Relaxed crystal structures

Y2RuSn (Fm-3m), relaxed in r2SCAN:
{"group": "Fm-3m", "cell": {"a": 7.19}, "sites": [["Y", "8c", 0.25, 0.25, 0.25], ["Ru", "4a", 0, 0, 0], ["Sn", "4b", 0.5, 0.5, 0.5]]}

Y2RhIn (Fm-3m), relaxed in r2SCAN:
{"group": "Fm-3m", "cell": {"a": 7.188}, "sites": [["Y", "8c", 0.25, 0.25, 0.25], ["Rh", "4a", 0, 0, 0], ["In", "4b", 0.5, 0.5, 0.5]]}

YSe (Fm-3m), relaxed in PBEsol:
{"group": "Fm-3m", "cell": {"a": 5.69}, "sites": [["Y", "4a", 0, 0, 0], ["Se", "4b", 0.5, 0.5, 0.5]]}

YZr2Re (Fm-3m), relaxed in r2SCAN:
{"group": "Fm-3m", "cell": {"a": 6.947}, "sites": [["Zr", "8c", 0.25, 0.25, 0.25], ["Re", "4a", 0, 0, 0], ["Y", "4b", 0.5, 0.5, 0.5]]}

YScTeSe (R3m), relaxed in r2SCAN:
{"group": "R3m", "cell": {"a": 4.104, "c": 20.351}, "sites": [["Y", "3a", 0, 0, 0], ["Sc", "3a", 0, 0, 0.5258], ["Se", "3a", 0, 0, 0.2569], ["Te", "3a", 0, 0, 0.7668]]}
